Relaxed point defects in InNbO4 (P2/c)

Each is one defect in a periodic cell, named by the atoms that it adds and removes. Nearby atoms may have rearranged, and its site needn't be the most stable one. Unless it was free, the lattice is the bulk crystal's, which may come from another functional.

In in place of one O atom (In17Nb16O63, charge +5), loosely relaxed in r2SCAN:
96
Lattice="9.7167 -5.7972 0.0095 -9.7167 -5.7972 -0.0095 0.1937 -5.7972 -10.3054" pbc="T T T"
O 4.008 -11.969 -10.198
O -1.009 -6.695 -10.121
O -5.752 -12.151 -9.991
O -0.863 -12.323 -9.934
O -1.146 -9.452 -9.807
O 3.836 -9.311 -9.837
O -1.021 -15.381 -9.73
O -6.088 -9.292 -9.626
Nb -0.075 -5.427 -9.171
Nb 5.113 -10.492 -9.076
In 0.21 -13.923 -9.039
In -2.576 -13.248 -9.046
Nb -4.779 -10.549 -8.984
Nb 0.156 -10.523 -9.015
In -2.424 -7.825 -8.974
In 2.648 -7.674 -9.006
In 3.051 -13.094 -8.884
O 1.428 -9.402 -8.224
O 6.303 -9.289 -8.232
O 1.238 -12.353 -8.077
O 6.038 -12.194 -8.081
O -3.523 -9.409 -8.115
O 1.218 -6.418 -8.027
O -3.735 -12.063 -7.931
O 3.873 -11.143 -7.575
O -1.077 -13.787 -7.364
O -5.916 -11.093 -7.429
O -0.857 -11.054 -7.378
O -0.889 -5.234 -7.395
O -1.121 -8.051 -7.258
O 3.745 -8.096 -7.23
O -5.96 -8.098 -7.118
In 2.615 -9.818 -6.473
In 7.424 -9.74 -6.486
In -2.294 -9.805 -6.403
Nb 4.923 -6.882 -6.364
Nb -4.648 -6.839 -6.39
In -7.033 -9.815 -6.295
Nb 0.099 -6.923 -6.346
Nb 0.098 -12.558 -6.233
O 1.352 -13.91 -5.726
O 6.244 -8.054 -5.67
O 1.381 -8.089 -5.627
O -3.424 -8.032 -5.624
O -3.697 -11.034 -5.457
O 1.173 -11.035 -5.461
O 6.013 -10.998 -5.505
O 1.145 -5.197 -5.508
O -5.829 -6.34 -4.862
O -1.011 -12.178 -4.761
O -0.934 -6.393 -4.776
O 3.86 -6.325 -4.819
O 3.695 -9.359 -4.683
O -1.148 -3.522 -4.735
O -5.957 -9.299 -4.606
O -1.128 -9.349 -4.647
In -7.145 -7.661 -3.917
In 2.57 -7.682 -3.874
In 7.305 -7.704 -3.872
Nb 0.09 -4.677 -3.926
Nb 4.912 -10.555 -3.85
Nb -4.704 -10.51 -3.845
Nb 0.108 -10.471 -3.793
In -2.344 -7.621 -3.812
O 6.177 -9.37 -3.066
O -3.455 -9.328 -3.059
O 1.332 -3.547 -3.059
O 1.155 -12.215 -2.999
O 1.342 -9.326 -2.976
O -3.739 -6.353 -2.879
O 1.208 -6.358 -2.935
O 6.048 -6.354 -2.903
O -0.994 -5.232 -2.272
O 3.897 -5.211 -2.296
O -0.918 -11.033 -2.2
O -5.875 -5.182 -2.227
O -1.195 -2.36 -2.161
O -6.097 -8.032 -2.088
O 3.648 -8.043 -2.061
O -1.131 -8.047 -2.038
Nb 0.094 -6.725 -1.451
Nb 0.101 -1.198 -1.504
Nb 4.948 -6.847 -1.364
In -2.358 -9.73 -1.294
Nb -4.875 -6.84 -1.313
In -2.466 -4.023 -1.297
In 2.514 -4.002 -1.281
In 2.477 -9.706 -1.182
O -3.592 -8.057 -0.542
O 6.06 -8.119 -0.477
O 1.271 -2.246 -0.482
O 1.322 -7.953 -0.324
O 1.025 -5.205 -0.324
O 6.042 -5.234 -0.303
O 1.061 -11.045 -0.242
O -3.791 -5.263 -0.216

In in place of one O atom (In17Nb16O63, charge -1), loosely relaxed in r2SCAN:
96
Lattice="9.7167 -5.7972 0.0095 -9.7167 -5.7972 -0.0095 0.1937 -5.7972 -10.3054" pbc="T T T"
O -0.995 -6.589 -10.203
O 4.085 -12.023 -10.139
O -5.733 -12.261 -10.019
O -0.773 -12.23 -9.9
O -1.217 -15.269 -9.757
O -6.07 -9.587 -9.817
O -1.145 -9.38 -9.841
O 3.827 -9.335 -9.811
Nb 5.176 -10.466 -9.098
In -2.214 -13.439 -9.02
Nb 9.453 -10.963 -9.04
Nb -4.689 -10.621 -9.029
Nb 0.106 -10.514 -8.977
In -2.363 -7.742 -9.034
In 2.566 -7.628 -9.007
In 1.587 -14.924 -8.805
In 2.835 -12.712 -8.689
O -3.488 -9.382 -8.216
O 1.366 -9.268 -8.246
O -3.63 -12.236 -8.08
O 6.127 -12.101 -8.09
O 6.288 -9.29 -8.139
O 1.094 -6.425 -8.042
O 1.196 -11.802 -7.748
O 3.898 -11.058 -7.556
O -5.75 -11.13 -7.459
O -1.057 -10.987 -7.436
O -1.016 -13.843 -7.278
O 3.713 -8.087 -7.236
O -5.721 -8.025 -7.16
O -1.165 -8.026 -7.249
O -0.984 -5.235 -7.237
In 2.512 -9.802 -6.493
Nb 4.96 -6.876 -6.469
In -7.185 -9.807 -6.417
In -2.35 -9.724 -6.417
In 7.44 -9.658 -6.37
Nb -4.612 -6.789 -6.402
Nb 0.069 -12.565 -6.343
Nb 0.077 -6.879 -6.35
O 1.339 -13.72 -5.587
O 1.362 -8.07 -5.639
O -3.409 -8.005 -5.596
O 6.271 -7.989 -5.624
O -3.731 -11.009 -5.51
O 1.128 -10.936 -5.392
O 6.039 -10.913 -5.435
O 1.153 -5.31 -5.349
O 3.883 -6.388 -4.856
O -5.815 -6.335 -4.868
O -1.063 -12.082 -4.828
O -0.995 -6.382 -4.765
O 3.657 -9.351 -4.701
O -6.029 -9.349 -4.654
O -1.184 -9.284 -4.665
O -1.131 -3.52 -4.637
Nb -4.776 -10.548 -3.898
Nb 4.892 -10.515 -3.861
In -7.152 -7.644 -3.89
In 2.494 -7.626 -3.876
Nb 0.027 -10.476 -3.845
In -2.364 -7.603 -3.798
In 7.374 -7.629 -3.832
Nb 0.086 -4.742 -3.815
O -3.537 -9.353 -3.091
O 1.324 -9.337 -3.089
O 6.141 -9.323 -3.065
O 1.135 -12.193 -2.977
O 1.342 -3.547 -3.023
O 5.99 -6.365 -2.912
O -3.762 -6.349 -2.893
O 1.168 -6.356 -2.837
O -1.031 -11.073 -2.3
O -5.903 -5.266 -2.288
O 3.835 -5.246 -2.31
O -1.025 -5.25 -2.237
O -6.058 -8.08 -2.103
O 3.626 -8.084 -2.103
O -1.241 -8.035 -2.06
O -1.211 -2.322 -2.134
In -2.355 -9.748 -1.355
Nb 4.88 -6.88 -1.365
Nb 0.145 -1.158 -1.403
In 2.404 -9.87 -1.334
Nb -4.823 -6.891 -1.292
Nb 0.073 -6.859 -1.267
In -2.432 -3.983 -1.332
In 2.488 -4.031 -1.26
O 1.157 -8.226 -0.657
O -3.572 -8.067 -0.487
O 6.054 -8.098 -0.502
O 1.304 -2.348 -0.499
O 0.968 -11.184 -0.406
O 6.01 -5.194 -0.361
O -3.781 -5.263 -0.336
O 1.135 -5.293 -0.202

In in place of one O atom (In17Nb16O63, charge +2, atomic moments summing to 0.9 μB), loosely relaxed in r2SCAN:
96
Lattice="9.7167 -5.7972 0.0095 -9.7167 -5.7972 -0.0095 0.1937 -5.7972 -10.3054" pbc="T T T"
O 4.037 -11.97 -10.198
O -1.024 -6.625 -10.155
O -5.771 -12.166 -10.014
O -0.788 -12.303 -9.913
O -1.134 -9.45 -9.815
O 3.851 -9.304 -9.839
O -1.046 -15.3 -9.723
O -5.965 -9.31 -9.717
Nb 5.126 -10.494 -9.069
Nb -0.085 -5.357 -9.127
In -2.356 -13.385 -9.029
Nb -4.727 -10.575 -8.999
Nb 0.166 -10.562 -9.012
In -2.382 -7.814 -8.997
In 2.63 -7.677 -9.006
In 3.007 -13.08 -8.922
In 0.633 -14.368 -8.625
O 1.424 -9.391 -8.219
O 6.317 -9.329 -8.193
O 6.057 -12.192 -8.093
O -3.494 -9.41 -8.14
O -3.692 -12.175 -8.029
O 1.192 -12.214 -8.009
O 1.192 -6.44 -8.021
O 3.886 -11.109 -7.563
O -5.861 -11.087 -7.44
O -0.942 -10.997 -7.389
O -0.944 -5.264 -7.375
O -1.055 -13.793 -7.308
O 3.738 -8.091 -7.231
O -1.135 -8.043 -7.247
O -5.906 -8.069 -7.146
In -7.25 -9.763 -6.569
In 2.6 -9.799 -6.462
In -2.31 -9.756 -6.386
In 7.438 -9.734 -6.422
Nb 4.953 -6.868 -6.413
Nb -4.665 -6.823 -6.409
Nb 0.064 -12.481 -6.275
Nb 0.09 -6.91 -6.332
O 1.329 -13.797 -5.693
O 6.259 -8.036 -5.668
O 1.375 -8.077 -5.609
O -3.445 -8.021 -5.607
O -3.714 -11.023 -5.499
O 6.01 -10.978 -5.472
O 1.138 -5.233 -5.47
O 1.154 -10.951 -5.429
O -5.84 -6.342 -4.864
O -1.053 -12.087 -4.758
O -6.071 -9.389 -4.76
O -0.982 -6.386 -4.79
O 3.905 -6.396 -4.816
O 3.675 -9.354 -4.666
O -1.139 -3.54 -4.679
O -1.147 -9.301 -4.632
In -7.162 -7.699 -3.952
Nb -4.79 -10.497 -3.921
In 7.336 -7.675 -3.87
Nb 0.098 -4.729 -3.853
Nb 0.09 -10.451 -3.797
Nb 4.899 -10.54 -3.84
In -2.368 -7.611 -3.799
In 2.536 -7.647 -3.841
O -3.525 -9.343 -3.083
O 6.166 -9.348 -3.07
O 1.146 -12.218 -3.004
O 1.346 -9.328 -2.969
O 1.328 -3.538 -3.04
O 1.166 -6.362 -2.887
O -3.759 -6.348 -2.876
O 6.032 -6.338 -2.931
O -1.013 -5.248 -2.265
O 3.87 -5.211 -2.328
O -0.936 -11.024 -2.206
O -5.893 -5.198 -2.234
O -6.072 -8.05 -2.132
O -1.191 -8.053 -2.054
O 3.66 -8.045 -2.062
O -1.194 -2.326 -2.15
Nb 0.12 -1.163 -1.476
Nb 4.962 -6.841 -1.388
In -2.365 -9.729 -1.31
Nb -4.867 -6.854 -1.295
Nb 0.07 -6.826 -1.309
In -2.434 -4.011 -1.315
In 2.51 -4.002 -1.281
In 2.466 -9.736 -1.175
O 6.099 -8.085 -0.508
O -3.578 -8.042 -0.512
O 1.282 -2.266 -0.483
O 1.287 -8.023 -0.386
O 1.048 -11.109 -0.286
O -3.8 -5.245 -0.282
O 1.078 -5.215 -0.304
O 6.029 -5.212 -0.322

In in place of one O atom (In17Nb16O63, charge +4, atomic moments summing to 0.7 μB), loosely relaxed in r2SCAN:
96
Lattice="9.7167 -5.7972 0.0095 -9.7167 -5.7972 -0.0095 0.1937 -5.7972 -10.3054" pbc="T T T"
O 4.002 -11.963 -10.205
O -1 -6.648 -10.107
O -5.772 -12.141 -10.011
O -0.759 -12.405 -9.871
O -1.144 -9.479 -9.806
O 3.838 -9.3 -9.837
O -1.095 -15.336 -9.737
O -6.015 -9.279 -9.664
Nb -0.076 -5.347 -9.151
Nb 5.108 -10.491 -9.074
In -2.469 -13.334 -9.034
Nb -4.75 -10.564 -8.993
Nb 0.176 -10.557 -9.025
In -2.395 -7.824 -8.987
In 2.637 -7.662 -9.005
In 0.392 -14.111 -8.866
In 3.051 -13.094 -8.894
O 1.424 -9.4 -8.227
O 6.294 -9.316 -8.198
O 1.252 -12.285 -8.05
O 6.03 -12.21 -8.097
O -3.499 -9.418 -8.131
O -3.724 -12.126 -7.992
O 1.202 -6.409 -8.031
O 3.878 -11.13 -7.57
O -5.894 -11.082 -7.435
O -0.873 -11.035 -7.375
O -0.916 -5.237 -7.385
O -1.088 -13.776 -7.312
O -1.127 -8.042 -7.252
O 3.736 -8.09 -7.231
O -5.95 -8.087 -7.131
In 2.607 -9.809 -6.473
In -7.133 -9.785 -6.411
In -2.292 -9.786 -6.402
In 7.43 -9.733 -6.446
Nb 4.94 -6.878 -6.389
Nb -4.649 -6.832 -6.4
Nb 0.084 -12.517 -6.251
Nb 0.097 -6.91 -6.345
O 1.334 -13.869 -5.721
O 6.246 -8.047 -5.659
O 1.376 -8.08 -5.625
O -3.435 -8.032 -5.624
O -3.701 -11.029 -5.485
O 6.008 -10.999 -5.5
O 1.139 -5.208 -5.489
O 1.168 -11.002 -5.444
O -5.835 -6.346 -4.867
O -1.017 -12.154 -4.755
O -0.951 -6.397 -4.78
O 3.883 -6.357 -4.822
O 3.685 -9.362 -4.681
O -6.015 -9.341 -4.675
O -1.155 -3.545 -4.686
O -1.135 -9.338 -4.642
Nb -4.746 -10.506 -3.888
In -7.158 -7.677 -3.934
In 2.56 -7.67 -3.867
In 7.316 -7.692 -3.861
Nb 0.089 -4.711 -3.88
Nb 4.902 -10.552 -3.847
Nb 0.103 -10.462 -3.786
In -2.356 -7.62 -3.812
O 6.173 -9.368 -3.072
O -3.491 -9.332 -3.079
O 1.329 -3.549 -3.054
O 1.149 -12.215 -2.996
O 1.341 -9.32 -2.964
O -3.751 -6.354 -2.884
O 1.187 -6.376 -2.911
O 6.039 -6.341 -2.915
O 3.884 -5.21 -2.316
O -0.933 -11.024 -2.206
O -0.994 -5.252 -2.242
O -5.886 -5.188 -2.238
O -6.089 -8.036 -2.11
O 3.664 -8.047 -2.071
O -1.196 -2.334 -2.141
O -1.158 -8.05 -2.049
Nb 0.109 -1.171 -1.478
Nb 0.094 -6.792 -1.385
Nb 4.952 -6.84 -1.374
In -2.38 -9.732 -1.312
Nb -4.872 -6.843 -1.307
In -2.452 -4.014 -1.309
In 2.516 -3.997 -1.285
In 2.487 -9.712 -1.175
O 6.087 -8.092 -0.495
O -3.593 -8.046 -0.528
O 1.276 -2.245 -0.482
O 1.047 -11.05 -0.273
O 1.347 -7.954 -0.348
O -3.799 -5.249 -0.255
O 1.035 -5.195 -0.335
O 6.019 -5.222 -0.315

In in place of one Nb atom (In17Nb15O64, charge -2), loosely relaxed in r2SCAN:
96
Lattice="9.7167 -5.7972 0.0095 -9.7167 -5.7972 -0.0095 0.1937 -5.7972 -10.3054" pbc="T T T"
O -0.931 -6.354 -10.062
O -1.073 -14.942 -9.973
O -5.72 -12.179 -9.984
O 3.96 -12.194 -9.98
O -0.906 -12.114 -9.994
O -5.924 -9.373 -9.831
O 3.762 -9.357 -9.796
O -1.084 -9.326 -9.807
In 0.167 -16.284 -9.019
In -2.25 -13.465 -9.049
In 2.587 -13.465 -8.991
Nb -4.681 -10.55 -9.026
Nb 0.17 -10.52 -9.019
Nb 5.017 -10.549 -9.014
In -2.236 -7.603 -9.016
In 2.571 -7.602 -9.022
O -3.424 -9.358 -8.245
O 6.263 -9.372 -8.211
O 1.421 -9.325 -8.23
O 1.412 -14.943 -8.07
O -3.624 -12.195 -8.06
O 6.057 -12.177 -8.055
O 1.243 -12.113 -8.045
O 1.271 -6.35 -7.975
O -5.737 -11.007 -7.404
O -0.917 -11.036 -7.438
O 3.931 -11.004 -7.397
O -0.972 -5.273 -7.299
O -1.154 -13.838 -7.233
O -1.117 -8.072 -7.245
O -5.937 -8.04 -7.223
O 3.75 -8.033 -7.248
Nb 0.168 -12.706 -6.493
In -7.204 -9.789 -6.466
In -2.294 -9.781 -6.466
Nb 0.089 -6.809 -6.461
In 7.425 -9.755 -6.421
In 2.532 -9.731 -6.445
Nb 4.997 -6.857 -6.443
Nb -4.736 -6.837 -6.441
O -3.479 -8.044 -5.669
O 1.376 -13.828 -5.575
O 1.362 -8.039 -5.65
O 6.24 -8.039 -5.62
O -3.684 -11.02 -5.473
O 1.168 -11.027 -5.507
O 6.026 -11.006 -5.45
O 1.202 -5.256 -5.384
O -0.96 -12.188 -4.91
O -5.823 -6.387 -4.833
O -0.947 -6.403 -4.788
O 3.901 -6.4 -4.835
O -6.033 -9.379 -4.682
O -1.187 -9.376 -4.687
O 3.683 -9.349 -4.667
O -1.167 -3.571 -4.631
Nb -4.787 -10.561 -3.873
Nb 0.075 -10.571 -3.907
Nb 4.93 -10.528 -3.861
In -7.202 -7.654 -3.853
In -2.373 -7.654 -3.892
In 2.454 -7.615 -3.877
In 7.407 -7.615 -3.845
Nb 0.068 -4.772 -3.826
O -3.539 -9.38 -3.065
O 1.311 -9.369 -3.103
O 6.179 -9.35 -3.057
O 1.332 -3.578 -3.048
O 1.092 -12.2 -2.945
O -3.752 -6.388 -2.912
O 5.96 -6.399 -2.89
O 1.105 -6.389 -2.823
O -1.059 -11.055 -2.349
O -5.882 -5.21 -2.283
O 3.828 -5.223 -2.263
O -1.232 -8.031 -2.161
O -1.024 -5.231 -2.227
O -6.094 -8.044 -2.076
O 3.62 -8.039 -2.102
O -1.218 -2.243 -2.082
In -2.37 -9.787 -1.28
In 2.435 -9.756 -1.303
Nb 4.865 -6.856 -1.283
Nb -4.838 -6.838 -1.302
In 2.438 -3.984 -1.268
In -2.387 -3.934 -1.286
Nb 0.054 -1.012 -1.271
Nb -0.026 -6.909 -1.241
O -3.636 -8.041 -0.521
O 1.298 -8.041 -0.501
O 6.111 -8.032 -0.477
O 1.261 -2.277 -0.488
O 1.116 -11.072 -0.433
O -3.787 -5.209 -0.337
O 1.059 -5.237 -0.296
O 5.881 -5.209 -0.331

In in place of one Nb atom (In17Nb15O64, charge -1, atomic moments summing to 0.8 μB), loosely relaxed in r2SCAN:
96
Lattice="9.7167 -5.7972 0.0095 -9.7167 -5.7972 -0.0095 0.1937 -5.7972 -10.3054" pbc="T T T"
O -0.944 -6.357 -10.076
O -1.069 -14.969 -9.961
O -5.718 -12.177 -9.985
O 3.969 -12.177 -9.987
O -0.898 -12.125 -9.997
O -5.963 -9.371 -9.802
O 3.771 -9.353 -9.799
O -1.084 -9.328 -9.812
In 0.17 -16.366 -9.019
In -2.268 -13.426 -9.047
In 2.604 -13.429 -8.993
Nb -4.686 -10.546 -9.025
Nb 0.17 -10.512 -9.019
Nb 5.022 -10.546 -9.015
In -2.245 -7.608 -9.016
In 2.582 -7.608 -9.023
O -3.433 -9.354 -8.242
O 6.302 -9.371 -8.24
O 1.421 -9.327 -8.225
O 1.412 -14.973 -8.083
O -3.633 -12.177 -8.052
O 6.056 -12.176 -8.054
O 1.236 -12.126 -8.043
O 1.285 -6.355 -7.96
O -5.747 -11.012 -7.405
O -0.924 -11.032 -7.44
O 3.936 -11.003 -7.404
O -1.124 -13.85 -7.264
O -0.974 -5.285 -7.306
O -1.116 -8.073 -7.247
O -5.95 -8.041 -7.223
O 3.755 -8.039 -7.249
Nb 0.152 -12.677 -6.479
In -2.301 -9.775 -6.463
In -7.178 -9.801 -6.442
In 7.426 -9.759 -6.428
In 2.542 -9.736 -6.442
Nb 4.991 -6.857 -6.436
Nb -4.733 -6.839 -6.44
Nb 0.088 -6.827 -6.443
O -3.479 -8.04 -5.663
O 1.374 -13.837 -5.614
O 1.364 -8.044 -5.643
O 6.251 -8.039 -5.638
O -3.688 -11.019 -5.472
O 1.166 -11.024 -5.502
O 6.024 -11.006 -5.455
O 1.193 -5.25 -5.392
O -0.97 -12.181 -4.903
O -5.827 -6.381 -4.839
O -0.947 -6.404 -4.782
O 3.896 -6.395 -4.835
O -6.031 -9.369 -4.673
O -1.187 -9.365 -4.681
O 3.685 -9.345 -4.663
O -1.164 -3.564 -4.643
Nb -4.788 -10.56 -3.873
Nb 0.074 -10.558 -3.901
Nb 4.931 -10.529 -3.862
In -2.372 -7.65 -3.879
In -7.202 -7.649 -3.866
In 2.465 -7.621 -3.872
In 7.396 -7.621 -3.85
Nb 0.069 -4.758 -3.832
O -3.543 -9.369 -3.074
O 1.309 -9.362 -3.092
O 6.177 -9.346 -3.061
O 1.331 -3.567 -3.053
O 1.091 -12.201 -2.95
O -3.747 -6.382 -2.906
O 5.963 -6.395 -2.891
O 1.114 -6.382 -2.83
O -1.051 -11.049 -2.342
O -5.879 -5.21 -2.28
O 3.831 -5.222 -2.263
O -1.023 -5.227 -2.232
O -6.094 -8.04 -2.081
O -1.23 -8.041 -2.12
O 3.608 -8.039 -2.084
O -1.221 -2.247 -2.088
In -2.398 -9.801 -1.306
In 2.434 -9.762 -1.298
Nb -0.009 -6.878 -1.255
Nb 4.87 -6.856 -1.289
Nb -4.841 -6.84 -1.303
In 2.446 -3.977 -1.272
In -2.396 -3.938 -1.289
Nb 0.056 -1.029 -1.289
O 1.266 -8.054 -0.47
O -3.621 -8.04 -0.522
O 6.104 -8.039 -0.475
O 1.26 -2.277 -0.485
O 1.119 -11.084 -0.427
O -3.792 -5.206 -0.33
O 1.068 -5.233 -0.293
O 5.89 -5.215 -0.329
